Relaxed structures from a DFT study of these cases:
- an N dangling bond (backed by two Si and one Al) near the interface of Si3N4 on the polar faces of Al0.25Ga0.75N
- an N dangling bond (backed by two Si and one Al) with Se in place of the N near the interface of Si3N4 on the polar faces of Al0.25Ga0.75N

They can include metastable forms and reference structures, such as a clean host or a free molecule. Learned potentials proposed many of the starting structures, and made any amorphous part.

A periodic cell (Al20Ga55H20N145SeSi50, charge +1, net moment 1 μB), relaxed in r2SCAN:
291
Lattice="11.4786 0 0 -0.4415 11.4701 0 -0.3003 -0.2072 23.7841" pbc="T T T"
H 7.247 10.329 0.02
N 10.197 1.199 0.475
N 0.047 6.628 0.537
N 9.177 4.405 0.679
N 6.99 1.982 0.78
N 3.837 2.714 0.83
N 0.752 3.519 0.836
N 6.091 5.027 0.759
N 2.124 8.9 0.835
N 10.56 9.681 0.813
N 4.306 11.079 0.777
N 1.635 0.419 0.945
N 3.102 5.806 0.943
N 8.303 7.371 0.913
N 5.242 8.043 0.903
N 7.463 10.425 1.002
Ga 8.74 2.499 1.239
Ga 10.139 7.857 1.321
Al 9.246 10.968 1.304
Ga 6.535 0.283 1.424
Ga 3.359 0.895 1.431
Al 0.403 1.68 1.353
Ga 5.689 3.192 1.392
Ga 2.58 4.097 1.448
Ga 10.954 4.871 1.395
Ga 7.836 5.572 1.437
Al 4.764 6.271 1.441
Ga 1.792 7.051 1.369
Al 0.836 10.189 1.404
Ga 6.985 8.633 1.535
Ga 3.9 9.33 1.49
N 8.784 2.523 3.248
N 9.221 10.944 3.223
N 0.349 1.763 3.266
N 10.959 4.851 3.307
N 10.097 7.847 3.284
N 0.853 10.081 3.317
N 6.521 0.215 3.371
N 3.485 0.962 3.379
N 5.657 3.33 3.35
N 2.568 4.062 3.397
N 7.82 5.553 3.362
N 4.82 6.336 3.366
N 1.729 7.118 3.367
N 6.942 8.618 3.445
N 3.891 9.326 3.417
Ga 1.674 0.453 3.9
Ga 10.089 1.249 3.932
Ga 6.992 2.025 3.921
Ga 9.196 4.294 3.943
Al 3.036 5.835 3.91
Ga 10.537 9.654 3.917
Ga 3.896 2.764 3.974
Ga 0.798 3.525 3.958
Al 6.082 5.065 3.965
Ga -0.04 6.615 3.981
Ga 8.327 7.348 3.966
Al 5.21 8.085 4.005
Al 2.13 8.862 3.986
Ga 7.451 10.44 3.955
Ga 4.336 11.15 4.023
N 2.989 5.854 5.84
N 1.675 0.476 5.875
N 10.083 1.242 5.888
N 6.978 1.976 5.894
N 3.883 2.769 5.919
N 0.761 3.558 5.918
N 9.24 4.314 5.898
N 6.098 5.055 5.854
N -0.044 6.567 5.938
N 8.326 7.369 5.908
N 5.183 8.14 5.89
N 2.153 8.862 5.892
N 10.519 9.661 5.873
N 7.414 10.465 5.909
N 4.357 11.142 5.98
Al 6.543 0.229 6.504
Ga 3.433 0.983 6.531
Ga 0.369 1.752 6.547
Ga 8.751 2.516 6.503
Ga 5.656 3.273 6.52
Ga 2.555 4.066 6.511
Al 10.966 4.813 6.516
Ga 7.862 5.569 6.491
Ga 4.762 6.328 6.502
Al 1.708 7.101 6.473
Ga 10.102 7.883 6.521
Ga 6.971 8.655 6.488
Al 3.882 9.377 6.51
Ga 0.815 10.161 6.519
Ga 9.197 10.932 6.529
N 6.54 0.239 8.406
N 10.964 4.802 8.422
N 7.809 5.571 8.438
N 1.708 7.098 8.366
N 6.94 8.64 8.44
N 3.908 9.345 8.413
N 3.391 1.031 8.492
N 0.394 1.72 8.527
N 8.744 2.528 8.452
N 5.611 3.303 8.487
N 2.587 4.029 8.481
N 4.812 6.327 8.467
N 10.093 7.923 8.475
N 0.821 10.213 8.493
N 9.192 10.94 8.488
Ga 9.175 4.329 9.032
Al 6.088 5.049 9.043
Ga -0.052 6.608 9.015
Ga 8.302 7.375 9.008
Al 5.22 8.097 8.998
Ga 4.302 11.188 8.986
Al 1.695 0.471 9.143
Ga 10.065 1.261 9.108
Ga 6.968 2.021 9.069
Al 3.874 2.776 9.082
Ga 0.819 3.534 9.125
Ga 3.01 5.831 9.082
Ga 2.111 8.869 9.055
Ga 7.412 10.424 9.07
Ga 10.538 9.717 9.158
N -0.026 6.64 10.947
N 8.334 7.395 10.939
N 5.207 8.104 10.896
N 4.26 11.135 10.909
N 7.02 2.012 11.04
N 3.87 2.786 10.986
N 9.151 4.343 10.984
N 6.108 5.028 10.954
N 2.961 5.861 11.042
N 2.13 8.82 11.026
N 7.41 10.424 11.043
N 1.654 0.462 11.074
N 10.034 1.333 11.066
N 0.785 3.517 11.138
N 10.527 9.776 11.182
Al 3.89 9.362 11.376
Ga 10.931 4.878 11.538
Ga 10.111 7.918 11.55
Ga 6.448 0.202 11.553
Al 0.329 1.722 11.648
Al 8.741 2.605 11.605
Ga 5.636 3.234 11.602
Ga 7.83 5.653 11.555
Ga 4.759 6.317 11.571
Ga 6.96 8.619 11.579
Ga 3.447 0.985 11.684
Al 1.664 7.081 11.664
Ga 9.108 11.052 11.741
Ga 2.576 4.072 11.768
Ga 0.903 10.123 11.825
H 0.198 1.523 13.227
H 3.63 1.058 13.254
N 6.165 0.11 13.389
N 8.811 3 13.435
N 10.626 5.212 13.468
N 5.044 6.004 13.457
N 1.369 7.02 13.548
N 10.111 7.862 13.457
N 7.087 8.276 13.467
N 2.916 4.251 13.646
N 5.548 3.089 13.728
N 7.913 5.927 13.722
Se 4.155 9.183 13.723
N 9.029 0.019 13.805
N 1.42 9.71 13.832
H 6.527 3.346 13.912
H -0.213 4.502 13.891
Si 9.005 4.606 14.036
Si 8.578 7.626 14.046
Si -0.221 6.782 14.131
Si 4.508 4.555 14.212
Si 6.237 6.913 14.181
H 0.389 2.664 14.268
Si 2.24 8.214 14.403
H 9.333 11.008 14.357
Si 5.634 1.345 14.478
Si 6.967 11.186 14.484
Si 8.813 1.733 14.598
N 0.498 3.418 14.963
Si 2.134 3.878 15.114
Si 0.881 10.586 15.14
N 7.264 1.367 15.216
N 1.519 0.789 15.368
N 10.672 10.626 15.592
N 3.348 2.725 15.696
N 9.159 4.322 15.681
N 8.587 8.005 15.733
N 4.668 0.462 15.768
N 10.094 1.83 15.772
N 5.879 7.476 15.791
N 6.589 10.151 15.763
N 4.706 4.801 15.929
N -0.365 6.781 15.879
Si 10.599 3.452 16.043
Si 3.025 1.158 16.134
N 2.779 7.91 16.061
Si -0.107 0.794 16.161
H 9.044 5.101 16.32
N 1.942 5.211 16.253
Si 7.093 8.608 16.32
Si 4.439 7.825 16.67
Si 4.53 3.314 16.841
Si 9.871 7.612 16.8
N 1.344 9.998 16.756
Si 5.281 10.832 16.759
H 6.438 2.058 16.931
Si 0.51 5.725 17.025
Si 3.437 5.363 17.056
Si -0.302 10.201 17.209
N 4.297 9.482 17.291
N 11.08 4.192 17.477
Si 2.556 9.085 17.452
N 5.699 2.35 17.579
H 6.837 6.029 17.706
N 2.613 1.33 17.783
N -0.109 0.323 17.889
N 4.101 6.656 17.935
N 10.381 8.911 17.85
N 6.855 0.095 18.026
N 9.417 6.439 17.951
N 7.132 8.767 18.022
N 3.492 3.977 18.052
H 2.108 0.573 18.217
N 0.626 6.723 18.451
H 8.73 2.127 18.577
Si 7.948 5.985 18.666
Si 2.678 2.705 18.796
Si 7.392 10.358 18.752
Si 10.075 3.869 18.928
Si 5.916 1.256 19.005
N 9.656 2.191 18.991
N 8.376 4.419 19.204
Si 10.588 6.499 19.246
N 2.136 8.827 19.193
Si 10.38 0.677 19.304
N 9.001 10.664 19.374
Si 10.134 9.289 19.539
Si 6.524 8.119 19.578
Si 4.305 6.256 19.665
N 4.979 -0.093 19.798
N 1.311 3.007 19.827
Si 1.632 7.246 19.804
N 10.95 4.961 19.94
N 3.834 2.278 19.968
N 5.448 4.881 20.011
N 2.593 5.839 20.124
N 7.515 6.854 20.113
N 4.911 7.911 20.111
N 6.418 2.454 20.224
N 9.918 7.757 20.191
N 6.656 9.746 20.183
Si 7.125 4.026 20.296
N 2.156 0.303 20.363
Si 1.742 10.046 20.442
Si 1.148 4.635 20.476
N -0.002 9.873 20.488
Si 4.911 3.351 20.607
Si 3.788 0.723 20.651
Si 4.796 9.719 20.665
Si 1.142 1.578 20.918
N 11.003 0.92 21.014
H -0.353 10.689 21.006
Si 8.709 7.361 21.338
N 0.729 7.348 21.416
H 0.198 8.219 21.381
N 3.154 9.861 21.537
Si 7.275 10.085 21.784
N 8.377 0.276 22.015
N 7.357 4.308 22.033
N 0.792 4.816 22.186
N 9.56 6.015 22.218
N 8.224 8.739 22.184
H 7.57 0.824 22.338
N 4.086 0.932 22.327
N 4.517 3.636 22.259
N 5.542 10.137 22.268
Si 9.814 1.25 22.384
N 1.68 2.285 22.399
N 10.116 3.028 22.377
H 5.48 6.133 22.379
Si -0.148 6.228 22.504
Si 8.965 4.394 22.69
Si 5.771 4.745 22.79
Si 4.061 10.819 22.815
Si 3.434 2.405 22.895
Si 0.379 3.339 22.898
H 1.902 8.672 23.597
H 10.205 9.449 23.573
H 7.943 7.327 23.687
H 4.971 7.896 23.666

A periodic cell (Al20Ga55H20N145SeSi50, charge +1, net moment 1 μB), relaxed in r2SCAN:
291
Lattice="11.4786 0 0 -0.4415 11.4701 0 -0.3003 -0.2072 23.7841" pbc="T T T"
H 7.268 10.329 0.022
N 10.197 1.202 0.479
N 0.043 6.632 0.539
N 9.174 4.407 0.682
N 6.991 1.984 0.781
N 3.833 2.717 0.836
N 0.749 3.523 0.841
N 6.088 5.029 0.762
N 2.128 8.902 0.835
N 10.565 9.684 0.813
N 4.305 11.083 0.783
N 1.638 0.421 0.946
N 3.102 5.809 0.943
N 8.304 7.374 0.915
N 5.244 8.047 0.904
N 7.468 10.428 1.006
Ga 8.742 2.501 1.242
Ga 10.141 7.861 1.321
Al 9.252 10.97 1.307
Ga 6.537 0.284 1.423
Ga 3.361 0.898 1.438
Al 0.406 1.682 1.355
Ga 5.689 3.193 1.393
Ga 10.952 4.875 1.397
Ga 7.835 5.576 1.437
Al 4.765 6.274 1.442
Ga 1.793 7.054 1.367
Al 0.842 10.191 1.406
Ga 2.579 4.101 1.45
Ga 6.987 8.636 1.536
Ga 3.903 9.333 1.493
N 8.795 2.523 3.249
N 9.233 10.945 3.225
N 0.361 1.763 3.269
N 10.969 4.853 3.308
N 10.107 7.849 3.282
N 0.865 10.083 3.319
N 6.531 0.216 3.371
N 3.495 0.963 3.384
N 5.665 3.33 3.351
N 2.579 4.064 3.398
N 7.829 5.554 3.36
N 4.829 6.338 3.365
N 1.74 7.122 3.366
N 6.952 8.62 3.445
N 3.901 9.329 3.42
Ga 1.686 0.454 3.906
Ga 10.102 1.249 3.932
Ga 7.002 2.025 3.919
Ga 9.207 4.296 3.941
Al 3.046 5.837 3.91
Ga 10.551 9.655 3.916
Ga 3.906 2.765 3.977
Ga 0.809 3.526 3.958
Al 6.092 5.066 3.962
Ga -0.029 6.617 3.979
Ga 8.338 7.349 3.962
Al 5.22 8.087 4.006
Al 2.141 8.864 3.989
Ga 7.462 10.442 3.953
Ga 4.348 11.152 4.027
N 6.115 5.056 5.848
N 3.005 5.855 5.838
N 1.698 0.474 5.883
N 10.106 1.239 5.888
N 6.997 1.976 5.893
N 3.902 2.768 5.923
N 0.782 3.555 5.917
N 9.261 4.314 5.894
N -0.024 6.569 5.932
N 8.346 7.369 5.9
N 5.197 8.143 5.891
N 2.171 8.866 5.896
N 10.542 9.661 5.87
N 7.433 10.467 5.906
N 4.376 11.145 5.987
Al 6.565 0.23 6.503
Ga 3.454 0.985 6.539
Ga 0.392 1.751 6.548
Ga 8.773 2.514 6.496
Ga 5.676 3.276 6.516
Ga 2.575 4.067 6.512
Al 10.99 4.815 6.511
Ga 7.882 5.57 6.483
Ga 4.779 6.327 6.498
Al 1.727 7.103 6.474
Ga 10.122 7.882 6.517
Ga 6.991 8.654 6.479
Al 3.899 9.379 6.514
Ga 0.833 10.162 6.528
Ga 9.22 10.927 6.524
N 6.568 0.24 8.41
N 8.776 2.52 8.442
N 11.003 4.804 8.411
N 7.837 5.568 8.423
N 1.734 7.104 8.366
N 6.966 8.639 8.425
N 3.931 9.352 8.423
N 3.423 1.032 8.514
N 0.429 1.714 8.529
N 5.639 3.305 8.482
N 2.619 4.029 8.482
N 4.835 6.326 8.458
N 10.12 7.92 8.463
N 0.846 10.216 8.506
N 9.224 10.928 8.481
Ga 9.211 4.33 9.013
Al 6.118 5.054 9.038
Ga -0.028 6.612 9.018
Ga 8.33 7.371 9.001
Al 5.249 8.093 8.985
Ga 4.337 11.188 8.985
Ga 10.099 1.248 9.093
Ga 6.999 2.03 9.055
Al 3.908 2.786 9.086
Ga 0.851 3.533 9.122
Ga 3.033 5.835 9.082
Ga 2.13 8.868 9.067
Ga 7.446 10.414 9.055
Al 1.725 0.468 9.157
Ga 10.563 9.701 9.169
N 9.207 4.329 10.94
N 6.138 5.034 10.937
N 0.001 6.651 10.945
N 8.359 7.394 10.913
N 5.238 8.104 10.871
N 4.314 11.138 10.94
N 10.083 1.301 11.044
N 7.058 2.023 11.031
N 3.917 2.795 11.006
N 2.983 5.866 11.039
N 2.16 8.831 11.039
N 7.446 10.418 11.032
N 1.716 0.464 11.118
N 0.83 3.506 11.127
N 10.559 9.759 11.192
Al 3.927 9.344 11.353
Ga 6.524 0.22 11.505
Al 8.806 2.596 11.55
Ga 10.977 4.878 11.515
Ga 3.51 1.005 11.626
Ga 5.692 3.27 11.623
Ga 7.878 5.637 11.574
Ga 4.795 6.311 11.557
Ga 10.114 7.902 11.595
Ga 6.999 8.6 11.56
Al 0.361 1.723 11.653
Al 1.686 7.089 11.678
Ga 9.149 11.027 11.732
Ga 2.603 4.088 11.781
Ga 0.918 10.111 11.876
H 0.222 1.509 13.227
H 3.972 1.181 13.332
N 6.221 0.146 13.386
N 8.94 2.931 13.365
N 10.782 5.165 13.448
N 8.087 5.77 13.498
N 5.036 6.107 13.458
N 10.031 7.803 13.491
N 7.071 8.271 13.456
N 1.374 7.077 13.556
N 5.566 3.165 13.716
N 2.946 4.273 13.659
Se 4.157 9.217 13.71
N 9.035 -0.024 13.817
N 1.33 9.752 13.837
H -0.028 4.494 13.861
Si 9.14 4.548 13.928
H 6.536 3.383 13.966
Si 8.46 7.406 14.018
Si -0.228 6.786 14.121
Si 5.657 7.528 14.107
Si 4.547 4.655 14.211
H 0.425 2.625 14.309
Si 5.395 1.356 14.386
Si 2.178 8.307 14.424
H 9.342 10.962 14.371
Si 8.86 1.704 14.524
Si 6.985 11.147 14.521
N 0.533 3.369 15.011
N 7.218 1.362 15.064
Si 2.159 3.882 15.12
Si 0.794 10.599 15.137
N 1.475 0.795 15.39
N 9.18 4.312 15.597
N 10.594 10.659 15.605
N 3.365 2.698 15.683
N 8.489 7.857 15.726
N 4.626 0.437 15.763
N 10.053 1.835 15.78
N 5.732 7.581 15.823
N 6.571 10.145 15.791
N 4.687 4.814 15.94
N -0.384 6.771 15.877
Si 10.592 3.456 16.036
N 2.726 7.975 16.077
Si -0.145 0.813 16.189
Si 2.983 1.148 16.153
H 9.007 5.108 16.197
N 1.936 5.219 16.256
Si 7.055 8.563 16.334
Si 4.523 3.32 16.829
Si 9.818 7.575 16.775
Si 4.35 7.89 16.753
N 1.252 10.01 16.76
Si 5.239 10.838 16.775
H 6.414 2.048 16.93
Si 0.493 5.729 17.021
Si 3.428 5.369 17.064
Si -0.39 10.205 17.206
N 4.218 9.543 17.355
N 11.057 4.192 17.478
Si 2.473 9.139 17.471
N 5.682 2.346 17.573
H 6.812 6.04 17.703
N 2.576 1.331 17.797
N 10.296 8.904 17.83
N -0.15 0.33 17.908
N 6.832 0.105 18.021
N 3.481 3.971 18.045
N 9.399 6.422 17.957
N 4.05 6.671 17.963
N 7.095 8.764 18.031
H 2.012 0.602 18.207
N 0.603 6.73 18.451
H 8.678 2.143 18.656
Si 7.925 5.983 18.662
Si 2.662 2.71 18.802
Si 7.362 10.358 18.752
Si 10.05 3.875 18.923
Si 5.89 1.263 19.014
N 9.629 2.199 19.009
N 8.348 4.418 19.204
Si 10.566 6.498 19.244
N 2.093 8.839 19.206
Si 10.346 0.682 19.32
N 8.967 10.666 19.381
Si 10.098 9.284 19.531
Si 6.5 8.117 19.592
Si 4.272 6.261 19.686
N 4.965 -0.087 19.809
N 1.297 3.011 19.834
Si 1.602 7.251 19.807
N 10.928 4.962 19.942
N 3.823 2.276 19.966
N 5.421 4.887 20.017
N 2.563 5.842 20.135
N 7.494 6.851 20.115
N 4.888 7.913 20.128
N 6.4 2.462 20.226
N 9.897 7.754 20.192
N 6.629 9.75 20.186
Si 7.105 4.034 20.301
N 2.133 0.307 20.374
Si 1.124 4.639 20.48
N -0.039 9.879 20.481
Si 1.707 10.052 20.456
Si 4.892 3.355 20.613
Si 3.767 0.722 20.658
Si 4.774 9.723 20.672
Si 1.121 1.583 20.925
N 10.983 0.922 21.024
H -0.395 10.695 20.997
Si 8.69 7.361 21.339
N 0.706 7.356 21.421
H 0.167 8.222 21.382
N 3.131 9.869 21.544
Si 7.255 10.089 21.785
N 8.361 0.279 22.025
N 7.343 4.312 22.037
N 0.774 4.821 22.191
N 9.544 6.019 22.224
N 8.201 8.74 22.182
N 4.069 0.936 22.333
N 4.502 3.639 22.265
N 5.524 10.139 22.273
H 7.556 0.824 22.359
Si 9.8 1.252 22.393
N 1.665 2.289 22.404
N 10.104 3.031 22.384
H 5.465 6.136 22.385
Si -0.163 6.234 22.508
Si 8.954 4.397 22.693
Si 5.759 4.747 22.794
Si 4.046 10.824 22.821
Si 3.42 2.408 22.901
Si 0.366 3.344 22.904
H 1.907 8.676 23.598
H 10.215 9.456 23.572
H 7.944 7.331 23.688
H 4.972 7.903 23.667

A periodic cell (Al20Ga55H20N145SeSi50, charge +2), relaxed in r2SCAN:
291
Lattice="11.4786 0 0 -0.4415 11.4701 0 -0.3003 -0.2072 23.7841" pbc="T T T"
H 7.248 10.324 0.016
N 10.196 1.203 0.471
N 0.041 6.633 0.536
N 9.172 4.408 0.679
N 6.987 1.984 0.778
N 3.831 2.719 0.832
N 0.745 3.524 0.837
N 6.085 5.03 0.758
N 2.125 8.903 0.825
N 10.56 9.684 0.803
N 4.3 11.085 0.779
N 8.298 7.373 0.91
N 5.239 8.047 0.895
N 1.635 0.426 0.958
N 3.093 5.808 0.961
N 7.462 10.426 0.998
Ga 8.738 2.503 1.244
Ga 10.132 7.863 1.322
Al 9.244 10.968 1.303
Ga 6.536 0.281 1.426
Ga 3.37 0.9 1.443
Al 0.389 1.691 1.356
Ga 5.688 3.195 1.395
Ga 10.945 4.876 1.4
Ga 7.833 5.576 1.44
Al 4.774 6.279 1.443
Ga 1.776 7.064 1.374
Al 0.833 10.181 1.402
Ga 2.568 4.085 1.455
Ga 6.983 8.635 1.536
Ga 3.9 9.333 1.491
N 8.788 2.52 3.243
N 9.225 10.943 3.216
N 0.355 1.76 3.262
N 5.66 3.327 3.346
N 10.962 4.85 3.306
N 10.101 7.847 3.278
N 0.858 10.083 3.308
N 6.524 0.214 3.366
N 3.486 0.962 3.38
N 2.573 4.066 3.394
N 7.822 5.552 3.358
N 4.818 6.334 3.358
N 1.735 7.118 3.359
N 6.944 8.616 3.441
N 3.894 9.327 3.413
Ga 1.678 0.451 3.914
Ga 10.092 1.244 3.932
Ga 6.996 2.022 3.925
Ga 9.198 4.293 3.945
Al 3.039 5.836 3.922
Ga 10.541 9.654 3.916
Ga 3.902 2.764 3.979
Ga 0.8 3.525 3.961
Al 6.086 5.062 3.964
Ga -0.039 6.614 3.982
Ga 8.33 7.347 3.965
Al 5.213 8.086 4.006
Al 2.136 8.865 3.987
Ga 7.455 10.438 3.954
Ga 4.342 11.149 4.027
N 6.105 5.051 5.847
N 2.996 5.851 5.84
N 1.686 0.469 5.878
N 10.095 1.235 5.882
N 6.987 1.972 5.89
N 3.892 2.765 5.917
N 0.774 3.551 5.913
N 9.251 4.308 5.892
N -0.032 6.564 5.93
N 8.336 7.364 5.899
N 5.188 8.136 5.887
N 2.16 8.859 5.889
N 10.531 9.657 5.865
N 7.423 10.462 5.902
N 4.366 11.139 5.979
Al 6.554 0.224 6.504
Ga 3.443 0.98 6.538
Ga 0.38 1.746 6.548
Ga 8.763 2.509 6.5
Ga 5.667 3.269 6.522
Ga 2.566 4.062 6.516
Al 10.98 4.809 6.513
Ga 7.872 5.564 6.487
Ga 4.772 6.323 6.503
Al 1.717 7.099 6.477
Ga 10.111 7.878 6.518
Ga 6.982 8.65 6.482
Al 3.89 9.373 6.513
Ga 0.822 10.155 6.527
Ga 9.209 10.924 6.526
N 6.555 0.232 8.404
N 8.762 2.513 8.443
N 10.99 4.797 8.412
N 7.825 5.559 8.426
N 1.723 7.095 8.367
N 6.955 8.633 8.426
N 3.919 9.342 8.416
N 3.408 1.025 8.498
N 0.414 1.71 8.521
N 5.628 3.295 8.484
N 2.608 4.022 8.48
N 4.825 6.318 8.462
N 10.107 7.913 8.462
N 0.832 10.205 8.498
N 9.21 10.924 8.479
Ga 9.198 4.319 9.017
Al 6.106 5.042 9.04
Ga -0.04 6.605 9.017
Ga 8.317 7.364 9.001
Al 5.238 8.088 8.985
Ga 4.32 11.184 8.985
Ga 10.087 1.243 9.095
Ga 6.987 2.014 9.062
Al 3.893 2.772 9.087
Ga 0.84 3.524 9.12
Ga 3.023 5.827 9.082
Ga 2.121 8.863 9.061
Ga 7.429 10.413 9.059
Al 1.712 0.462 9.15
Ga 10.549 9.696 9.165
N 9.194 4.316 10.947
N 6.126 5.019 10.945
N -0.01 6.643 10.945
N 8.346 7.383 10.915
N 5.226 8.096 10.876
N 4.285 11.129 10.915
N 10.07 1.299 11.046
N 7.043 2.003 11.039
N 3.898 2.781 10.999
N 2.977 5.858 11.045
N 2.148 8.82 11.037
N 7.429 10.415 11.033
N 1.682 0.451 11.085
N 0.824 3.501 11.13
N 10.539 9.749 11.187
Al 3.914 9.347 11.342
Ga 6.479 0.194 11.531
Ga 10.966 4.868 11.508
Al 0.353 1.712 11.646
Al 8.789 2.582 11.564
Ga 5.671 3.241 11.598
Ga 7.867 5.626 11.57
Ga 4.79 6.304 11.552
Ga 10.102 7.896 11.585
Ga 6.99 8.6 11.554
Ga 3.471 0.979 11.68
Al 1.676 7.082 11.668
Ga 9.132 11.027 11.729
Ga 2.606 4.071 11.762
Ga 0.901 10.112 11.846
H 0.229 1.523 13.229
H 3.721 1.08 13.263
N 6.188 0.11 13.392
N 8.927 2.927 13.383
N 10.771 5.161 13.444
N 8.077 5.767 13.504
N 5.052 6.097 13.465
N 10.026 7.79 13.486
N 7.069 8.269 13.454
N 1.375 7.056 13.558
N 2.971 4.293 13.673
Se 4.153 9.221 13.713
N 9.048 -0.011 13.81
N 5.587 3.137 13.75
H -0.038 4.489 13.85
N 1.317 9.728 13.83
H 6.567 3.392 13.931
Si 9.134 4.542 13.934
Si 8.454 7.406 14.018
Si -0.234 6.776 14.119
Si 5.658 7.54 14.108
Si 4.584 4.642 14.232
H 0.444 2.644 14.307
Si 2.177 8.297 14.413
H 9.347 10.964 14.361
Si 5.636 1.372 14.465
Si 6.996 11.168 14.495
Si 8.872 1.707 14.56
N 0.546 3.392 15.009
Si 2.155 3.918 15.136
Si 0.806 10.595 15.127
N 7.288 1.368 15.162
N 1.508 0.79 15.386
N 9.193 4.321 15.606
N 10.609 10.673 15.601
N 3.345 2.751 15.707
N 8.494 7.861 15.726
N 4.68 0.503 15.761
N 10.093 1.848 15.79
N 5.743 7.586 15.824
N 6.59 10.157 15.781
N -0.378 6.778 15.878
Si 10.608 3.469 16.039
N 4.713 4.832 15.958
Si 3.021 1.168 16.12
N 2.738 7.971 16.078
Si -0.115 0.822 16.187
H 9.017 5.119 16.202
N 1.95 5.248 16.268
Si 7.063 8.58 16.326
Si 4.542 3.342 16.845
Si 9.822 7.582 16.772
Si 4.367 7.901 16.753
N 1.257 10.004 16.753
Si 5.271 10.862 16.761
H 6.448 2.086 16.955
Si 0.495 5.745 17.026
Si 3.444 5.39 17.075
Si -0.382 10.21 17.199
N 4.218 9.567 17.325
N 11.074 4.206 17.483
Si 2.481 9.148 17.47
N 5.695 2.365 17.588
H 6.82 6.043 17.703
N 2.606 1.338 17.776
N 10.302 8.911 17.827
N -0.124 0.333 17.91
N 6.841 0.114 18.028
N 9.41 6.432 17.964
N 4.062 6.69 17.971
N 7.097 8.775 18.028
H 1.989 0.626 18.145
N 3.49 3.989 18.056
N 0.611 6.741 18.458
H 8.727 2.139 18.561
Si 7.935 5.987 18.661
Si 2.674 2.712 18.797
Si 7.371 10.367 18.751
Si 10.061 3.881 18.924
Si 5.9 1.267 19.019
N 9.64 2.204 19.002
N 8.361 4.425 19.209
Si 10.576 6.507 19.249
N 2.108 8.846 19.203
Si 10.359 0.689 19.313
N 8.978 10.675 19.375
Si 10.104 9.297 19.524
Si 6.511 8.129 19.588
Si 4.286 6.272 19.692
N 4.974 -0.087 19.81
N 1.313 3.016 19.835
Si 1.613 7.26 19.806
N 10.944 4.969 19.944
N 3.839 2.278 19.956
N 5.432 4.894 20.017
N 2.574 5.852 20.139
N 7.507 6.863 20.114
N 4.9 7.922 20.132
N 6.407 2.468 20.23
N 9.901 7.766 20.195
N 6.64 9.758 20.187
Si 7.118 4.036 20.303
N 2.139 0.314 20.362
Si 1.715 10.059 20.45
Si 1.142 4.645 20.482
N -0.031 9.881 20.479
Si 4.898 3.362 20.611
Si 3.773 0.726 20.652
Si 4.783 9.727 20.674
Si 1.126 1.585 20.92
N 10.988 0.928 21.018
H -0.389 10.694 20.998
Si 8.694 7.368 21.346
N 0.702 7.358 21.413
H 0.176 8.232 21.385
N 3.134 9.874 21.541
Si 7.261 10.098 21.786
N 8.363 0.288 22.017
N 7.346 4.318 22.036
N 0.784 4.824 22.192
N 9.549 6.021 22.219
N 8.208 8.748 22.185
H 7.558 0.834 22.349
N 4.073 0.94 22.327
N 4.5 3.645 22.261
N 5.529 10.145 22.272
Si 9.802 1.257 22.389
N 1.665 2.285 22.405
N 10.107 3.036 22.376
H 5.463 6.138 22.382
Si -0.162 6.234 22.509
Si 8.955 4.4 22.694
Si 5.761 4.752 22.793
Si 4.049 10.828 22.82
Si 3.422 2.41 22.899
Si 0.364 3.345 22.901
H 1.905 8.673 23.588
H 10.203 9.451 23.563
H 7.935 7.327 23.684
H 4.97 7.904 23.659
